Relaxed point defects in ScSiTe3 (P-31m)

Each is one defect in a periodic cell, named by the atoms that it adds and removes. Nearby atoms may have rearranged, and its site needn't be the most stable one. Unless it was free, the lattice is the bulk crystal's, which may come from another functional.

Te in place of one Sc atom (Sc19Si20Te61, charge +1), relaxed in r2SCAN+rVV10:
100
Lattice="10.5347 -6.0822 -7.1618 7.0231 12.1644 -7.1618 14.0462 0 7.1618" pbc="T T T"
Si 17.573 6.068 -13.173
Te 16.356 3.992 -12.456
Te 19.979 6.096 -12.457
Te 15.253 2.087 -9.028
Te 11.751 4.02 -9.042
Te 18.766 3.991 -9.032
Te 15.156 6.085 -9.038
Te 22.162 6.076 -9.03
Te 11.741 8.187 -9.021
Te 18.772 8.168 -9.014
Si 14.064 -0.008 -8.316
Si 10.533 6.1 -8.311
Si 17.566 6.079 -8.305
Si 24.566 6.065 -8.3
Te 10.536 -2.032 -7.155
Sc 17.573 2.029 -7.169
Sc 10.54 2.108 -7.173
Sc 14.053 4.065 -7.168
Sc 21.066 4.053 -7.164
Sc 14.056 8.108 -7.16
Sc 21.072 8.1 -7.156
Sc 10.537 10.13 -7.155
Si 14.058 0.012 -6.029
Si 21.072 0 -6.023
Si 10.545 6.098 -6.025
Si 17.558 6.081 -6.019
Si 24.559 6.072 -6.013
Te 9.258 -4.054 -5.258
Te 16.387 -3.998 -5.294
Te 12.93 -2.119 -5.265
Te 19.872 -2.092 -5.302
Te 16.463 -0.001 -5.304
Te 23.482 -0.006 -5.306
Te 9.42 0.09 -5.261
Te 12.838 2.086 -5.311
Te 19.861 2.083 -5.301
Te 26.884 2.073 -5.288
Te 9.326 4.02 -5.301
Te 16.354 3.989 -5.312
Te 23.365 3.981 -5.298
Te 5.923 6.076 -5.297
Te 12.952 6.08 -5.302
Te 19.965 6.077 -5.295
Te 26.969 6.055 -5.281
Te 9.331 8.177 -5.293
Te 16.355 8.168 -5.299
Te 23.372 8.17 -5.294
Te 12.845 10.072 -5.302
Te 18.735 -4.001 -1.859
Te 8.245 -2.101 -1.861
Te 15.254 -2.092 -1.863
Te 22.19 -2.131 -1.886
Te 4.636 -0.022 -1.872
Te 11.643 -0.003 -1.861
Te 18.662 -0.008 -1.864
Te 25.697 0.081 -1.904
Te 8.241 2.074 -1.867
Te 15.26 2.082 -1.865
Te 22.286 2.082 -1.867
Te 4.72 3.98 -1.865
Te 11.741 3.989 -1.864
Te 18.765 3.99 -1.864
Te 8.13 6.079 -1.868
Te 15.151 6.078 -1.864
Te 22.169 6.082 -1.869
Te 11.739 8.167 -1.861
Te 18.767 8.171 -1.854
Te 15.253 10.071 -1.858
Te 22.273 10.071 -1.862
Si 7.044 -0.014 -1.142
Si 14.052 0 -1.143
Si 21.067 0.011 -1.141
Si 10.54 6.078 -1.147
Si 17.559 6.08 -1.146
Sc 20.995 -4.106 0.011
Sc 10.542 -2.031 0.005
Sc 17.543 -2.028 0.006
Sc 3.59 1.984 0
Sc 10.544 2.022 0
Sc 17.556 2.027 -0.003
Sc 7.043 4.056 -0.01
Sc 14.047 4.052 -0.009
Sc 21.065 4.061 -0.006
Sc 14.041 8.103 -0.003
Sc 21.075 8.099 0.004
Sc 17.552 10.119 0.006
Si 7.041 -0.015 1.144
Si 14.043 -0.007 1.143
Si 21.051 -0.008 1.145
Si 17.562 6.073 1.14
Te 12.846 -2.094 1.863
Te 19.869 -2.101 1.867
Te 9.446 -0.006 1.865
Te 16.455 -0.001 1.869
Te 12.845 2.084 1.855
Te 19.865 2.082 1.862
Te 16.357 3.984 1.851
Te 11.631 -0.001 5.31
Te 15.315 2.029 5.269
Si 14.036 -0.018 6.026

One interstitial Sc atom (Sc21Si20Te60, charge +3), relaxed in r2SCAN+rVV10:
101
Lattice="10.5347 -6.0822 -7.1618 7.0231 12.1644 -7.1618 14.0462 0 7.1618" pbc="T T T"
Si 17.454 6.11 -13.169
Te 19.933 6.079 -12.519
Te 16.35 3.988 -12.432
Te 15.244 2.084 -9.02
Te 11.745 3.98 -9.032
Te 18.798 3.955 -9.048
Te 15.146 6.075 -9.047
Te 22.203 6.089 -8.955
Te 11.763 8.134 -9.04
Te 18.74 8.146 -8.953
Si 14.042 -0.002 -8.303
Si 17.537 5.979 -8.305
Si 10.526 6.058 -8.308
Si 24.683 6.115 -8.304
Sc 10.459 -2.014 -7.207
Sc 10.526 2.035 -7.165
Sc 17.543 2.038 -7.159
Sc 24.587 2.023 -7.152
Sc 14.035 4.049 -7.162
Sc 14.055 8.08 -7.152
Sc 10.561 10.056 -7.204
Sc 21.044 3.986 -7.111
Sc 21.071 8.111 -6.994
Si 21.081 0.003 -6.015
Si 14.119 0.074 -6.012
Si 10.54 6.067 -6.021
Si 17.561 6.075 -6.014
Si 24.581 6.087 -6.013
Te 16.358 -4.02 -5.358
Te 12.857 -2.059 -5.361
Te 9.306 -3.948 -5.27
Te 19.859 -2.083 -5.303
Te 9.436 0 -5.3
Te 16.504 -0.006 -5.271
Te 23.484 0.001 -5.287
Te 12.835 2.093 -5.275
Te 19.841 2.069 -5.274
Te 26.884 2.089 -5.291
Te 9.33 3.988 -5.292
Te 16.346 4 -5.295
Te 23.373 4.006 -5.301
Te 19.965 6.05 -5.264
Te 5.922 6.083 -5.293
Te 12.949 6.069 -5.294
Te 26.99 6.08 -5.303
Te 9.332 8.162 -5.31
Te 16.363 8.167 -5.308
Te 23.405 8.187 -5.265
Te 12.809 10.026 -5.262
Sc 14.04 -4.058 -3.577
Te 18.777 -3.943 -1.887
Te 22.246 -2.087 -1.88
Te 4.615 -0.034 -1.883
Te 11.581 -0.001 -1.884
Te 18.651 0.005 -1.853
Te 25.684 -0.006 -1.854
Te 8.215 2.087 -1.854
Te 15.247 2.094 -1.885
Te 22.272 2.095 -1.87
Te 4.739 4.012 -1.888
Te 11.737 3.994 -1.866
Te 18.754 3.989 -1.859
Te 8.132 6.112 -1.882
Te 15.139 6.089 -1.866
Te 22.166 6.085 -1.871
Te 11.742 8.173 -1.853
Te 18.756 8.167 -1.855
Te 15.257 10.076 -1.878
Te 8.229 -2.083 -1.834
Te 15.226 -2.061 -1.793
Te 22.274 10.08 -1.845
Si 7.017 0.005 -1.134
Si 21.066 0.017 -1.141
Si 13.966 0.078 -1.145
Si 10.54 6.082 -1.14
Si 17.549 6.077 -1.14
Sc 3.504 2.029 -0.155
Sc 21.068 -4.067 0
Sc 17.627 -2.009 0.05
Sc 17.555 2.04 0.007
Sc 10.531 2.054 -0.001
Sc 7.063 4.117 -0.047
Sc 14.046 4.068 -0.001
Sc 21.064 4.06 0
Sc 21.062 8.094 0.003
Sc 17.558 10.122 0.009
Sc 10.497 -1.963 0.057
Si 14.038 0.005 1.146
Si 21.069 0.014 1.146
Si 17.557 6.083 1.147
Si 7.024 -0.104 1.157
Te 12.816 -2.063 1.902
Te 19.894 -2.091 1.886
Te 9.416 0.028 1.909
Te 16.444 -0.003 1.859
Te 12.833 2.089 1.859
Te 19.858 2.092 1.869
Te 16.346 3.996 1.863
Te 11.641 -0.007 5.313
Te 15.217 2.1 5.273
Si 14.049 0.001 6.025

Si in place of one Sc atom (Sc19Si21Te60, charge +1), relaxed in r2SCAN+rVV10:
100
Lattice="10.5347 -6.0822 -7.1618 7.0231 12.1644 -7.1618 14.0462 0 7.1618" pbc="T T T"
Si 17.571 6.121 -13.186
Te 16.349 4.043 -12.47
Te 19.977 6.083 -12.466
Te 15.204 2.068 -9.023
Te 11.748 4.002 -9.041
Te 18.746 3.984 -9.023
Te 15.15 6.089 -9.033
Te 22.174 6.084 -9.025
Te 11.739 8.169 -9.023
Te 18.762 8.172 -9.02
Si 14.023 -0.032 -8.308
Si 10.527 6.085 -8.309
Si 17.559 6.082 -8.306
Si 24.586 6.08 -8.31
Si 10.538 -2.031 -7.172
Sc 17.545 2.021 -7.163
Sc 10.537 2.1 -7.165
Sc 14.046 4.067 -7.164
Sc 21.065 4.053 -7.167
Sc 14.049 8.11 -7.159
Sc 21.069 8.104 -7.162
Sc 10.536 10.129 -7.158
Si 14.005 -0.009 -6.021
Si 21.072 0.001 -6.023
Si 10.538 6.079 -6.02
Si 17.556 6.078 -6.021
Si 24.58 6.09 -6.022
Te 9.386 -3.875 -5.406
Te 12.713 -2.102 -5.407
Te 9.504 -0.114 -5.413
Te 16.358 -3.983 -5.296
Te 19.875 -2.09 -5.303
Te 16.416 -0.035 -5.305
Te 23.486 0.001 -5.312
Te 12.837 2.096 -5.302
Te 19.849 2.081 -5.307
Te 26.885 2.074 -5.303
Te 9.313 3.997 -5.292
Te 16.347 3.988 -5.307
Te 23.377 3.998 -5.312
Te 5.929 6.105 -5.303
Te 12.944 6.082 -5.297
Te 19.966 6.078 -5.301
Te 26.997 6.075 -5.296
Te 9.324 8.166 -5.304
Te 16.352 8.168 -5.304
Te 23.378 8.178 -5.302
Te 12.834 10.074 -5.301
Te 18.754 -3.98 -1.873
Te 8.219 -2.089 -1.863
Te 15.246 -2.089 -1.87
Te 4.602 -0.017 -1.882
Te 11.642 -0.001 -1.867
Te 18.704 -0.028 -1.865
Te 8.232 2.078 -1.876
Te 15.276 2.078 -1.867
Te 22.286 2.108 -1.867
Te 4.725 3.986 -1.869
Te 11.741 3.99 -1.861
Te 18.769 3.99 -1.868
Te 8.121 6.082 -1.86
Te 15.153 6.08 -1.867
Te 22.167 6.101 -1.874
Te 11.736 8.171 -1.863
Te 18.769 8.174 -1.866
Te 15.255 10.077 -1.872
Te 22.28 10.132 -1.865
Te 22.412 -2.084 -1.767
Te 25.611 -0.107 -1.767
Si 7.018 0.002 -1.151
Si 21.115 0.005 -1.152
Si 17.563 6.082 -1.152
Si 14.052 0.003 -1.147
Si 10.536 6.082 -1.146
Sc 21.014 -4.085 -0.01
Sc 10.531 -2.026 -0.002
Sc 17.545 -2.021 0
Sc 3.569 1.994 -0.007
Sc 10.54 2.02 -0.004
Sc 17.574 2.023 -0.007
Sc 7.038 4.05 -0.011
Sc 14.057 4.05 -0.008
Sc 21.065 4.074 -0.012
Sc 14.042 8.109 -0.01
Sc 21.072 8.126 -0.008
Sc 17.55 10.128 -0.009
Si 7.012 -0.006 1.138
Si 14.047 0 1.139
Si 21.096 -0.034 1.135
Si 17.566 6.077 1.133
Te 19.913 2.071 1.849
Te 12.841 -2.086 1.855
Te 19.861 -2.099 1.852
Te 9.42 0 1.857
Te 16.459 0.013 1.865
Te 12.842 2.089 1.854
Te 16.378 3.981 1.852
Te 11.622 0 5.291
Te 15.195 2.203 5.391
Si 14.026 0.042 6.013
